Relaxed structures: Fm-3m HfN(100) on R-3m SnSb2Te4(0001)

5 cells of HfN(100) on 3 of SnSb2Te4(0001), with [001] along [1-210]; the film is strained by −0.2% and −4.0% in the plane and +0.9% along its normal. The learned potential PET-MAD placed the film on the substrate, for up to three pairs of terminations. DFT then relaxed up to 6 Å on each side of the interface, with the rest of the substrate held and the rest of the film rigid, and the same atoms of each slab alone.

The interface (30 Hf, 30 N, 12 Sb, 6 Sn and 24 Te atoms), relaxed in r2SCAN+rVV10:
102
Lattice="4.3329 0 0 -2.1665 11.2573 0 0 0 53.76" pbc="T T F"
Te 2.168 1.255 7.053
Te 0.002 5.007 7.053
Te 2.168 8.76 7.053
Sb 0.004 0.007 8.718
Sb 2.171 3.759 8.718
Sb 0.004 7.511 8.718
Te -0.002 2.504 10.702
Te 2.165 6.256 10.702
Te -0.002 10.009 10.702
Sn 2.167 1.251 12.575
Sn 0 5.003 12.575
Sn 2.167 8.756 12.575
Te 0 0 14.456
Te 2.167 3.752 14.456
Te 0 7.505 14.456
Sb 0 2.502 16.431
Sb 2.167 6.254 16.431
Sb 0 10.007 16.431
Te 2.167 1.251 18.088
Te 0 5.003 18.088
Te 2.167 8.756 18.088
Te 0 0 21.165
Te 2.167 3.752 21.165
Te 0 7.505 21.165
Sb 0 2.502 22.822
Sb 2.167 6.254 22.822
Sb 0 10.007 22.822
Te 2.167 1.251 24.797
Te 0 5.003 24.797
Te 2.167 8.756 24.797
Sn 0 0 26.678
Sn 2.167 3.752 26.678
Sn 0 7.505 26.678
Te 2.122 6.244 28.613
Te 0.017 10.014 28.647
Te -0.018 2.501 28.675
Sb 0.091 4.991 30.509
Sb 2.182 8.744 30.5
Sb 2.011 1.254 30.551
Te 0.081 7.503 32.29
Te -2.107 11.174 32.311
Te 1.957 3.753 32.365
Hf 3.021 1.418 35.205
Hf 0.873 3.672 35.171
Hf 3.007 5.921 35.182
N -1.366 8.184 35.245
Hf 0.812 8.163 35.159
Hf -1.346 10.432 35.165
N 0.81 10.417 35.247
N 0.861 1.431 35.254
N 3.056 3.668 35.288
N 0.841 5.914 35.256
N 3.007 5.927 37.346
N 3.014 1.419 37.362
N 0.857 3.672 37.376
N 0.823 8.173 37.366
N -1.339 10.428 37.367
Hf 0.847 1.423 37.521
Hf 3.025 3.676 37.529
Hf 0.841 5.922 37.521
Hf -1.344 8.181 37.511
Hf 0.827 10.417 37.516
Hf 3.007 1.423 39.698
Hf 0.843 3.675 39.709
Hf 3.005 5.923 39.698
Hf 0.834 8.178 39.699
Hf -1.332 10.426 39.702
N 0.84 1.421 39.831
N 3.007 3.673 39.836
N 0.839 5.929 39.831
N -1.331 8.174 39.828
N 0.836 10.43 39.828
Hf 0.838 1.423 42.042
N 3.005 1.423 42.042
N 0.838 3.674 42.042
Hf 3.005 3.674 42.042
Hf 0.838 5.926 42.042
N 3.005 5.926 42.042
Hf -1.329 8.177 42.042
N 0.838 8.177 42.042
N -1.329 10.428 42.042
Hf 0.838 10.428 42.042
N 0.839 1.422 44.32
Hf 3.004 1.422 44.31
Hf 0.838 3.674 44.31
N 3.005 3.673 44.32
N 0.839 5.925 44.32
Hf 3.004 5.925 44.31
N -1.328 8.176 44.32
Hf 0.838 8.176 44.31
Hf -1.329 10.428 44.31
N 0.839 10.428 44.32
Hf 0.841 1.423 46.483
Hf 3.007 3.674 46.483
Hf 0.841 5.926 46.483
Hf -1.326 8.177 46.483
Hf 0.841 10.428 46.483
N 3.007 1.423 46.712
N 0.841 3.674 46.712
N 3.007 5.926 46.712
N 0.841 8.177 46.712
N -1.326 10.428 46.712

The strained slab of Fm-3m HfN(100) alone (30 Hf and 30 N atoms), relaxed in r2SCAN+rVV10:
60
Lattice="4.3329 0 0 -2.1665 11.2573 0 0 0 25.6" pbc="T T F"
N 0.825 1.435 7.03
N 2.992 3.687 7.03
N 0.825 5.938 7.03
N -1.341 8.19 7.03
N 0.825 10.441 7.03
Hf 2.992 1.435 7.2
Hf 0.825 3.687 7.199
Hf 2.992 5.938 7.2
Hf 0.825 8.19 7.2
Hf -1.341 10.441 7.199
N 2.992 1.436 9.338
N 0.825 3.687 9.338
N 2.992 5.939 9.338
N 0.825 8.19 9.338
N -1.341 10.442 9.338
Hf 0.825 1.436 9.414
Hf 2.992 3.688 9.414
Hf 0.825 5.938 9.414
Hf -1.341 8.191 9.415
Hf 0.825 10.441 9.414
Hf 2.992 1.436 11.609
Hf 0.826 3.688 11.609
Hf 2.992 5.939 11.609
Hf 0.825 8.191 11.609
Hf -1.341 10.442 11.609
N 0.826 1.436 11.707
N 2.992 3.687 11.707
N 0.825 5.94 11.707
N -1.341 8.19 11.707
N 0.825 10.443 11.707
Hf 0.826 1.436 13.932
N 2.992 1.436 13.932
N 0.826 3.688 13.932
Hf 2.992 3.688 13.932
Hf 0.826 5.939 13.932
N 2.992 5.939 13.932
Hf -1.341 8.191 13.932
N 0.826 8.191 13.932
N -1.341 10.442 13.932
Hf 0.826 10.442 13.932
N 0.826 1.436 16.211
Hf 2.992 1.436 16.201
Hf 0.825 3.687 16.201
N 2.993 3.687 16.211
N 0.826 5.939 16.211
Hf 2.992 5.939 16.201
N -1.34 8.19 16.211
Hf 0.825 8.19 16.201
Hf -1.341 10.441 16.201
N 0.827 10.441 16.211
Hf 0.828 1.436 18.374
Hf 2.995 3.688 18.374
Hf 0.828 5.939 18.374
Hf -1.338 8.191 18.374
Hf 0.828 10.442 18.374
N 2.995 1.436 18.602
N 0.828 3.688 18.602
N 2.995 5.939 18.602
N 0.828 8.191 18.602
N -1.338 10.442 18.602
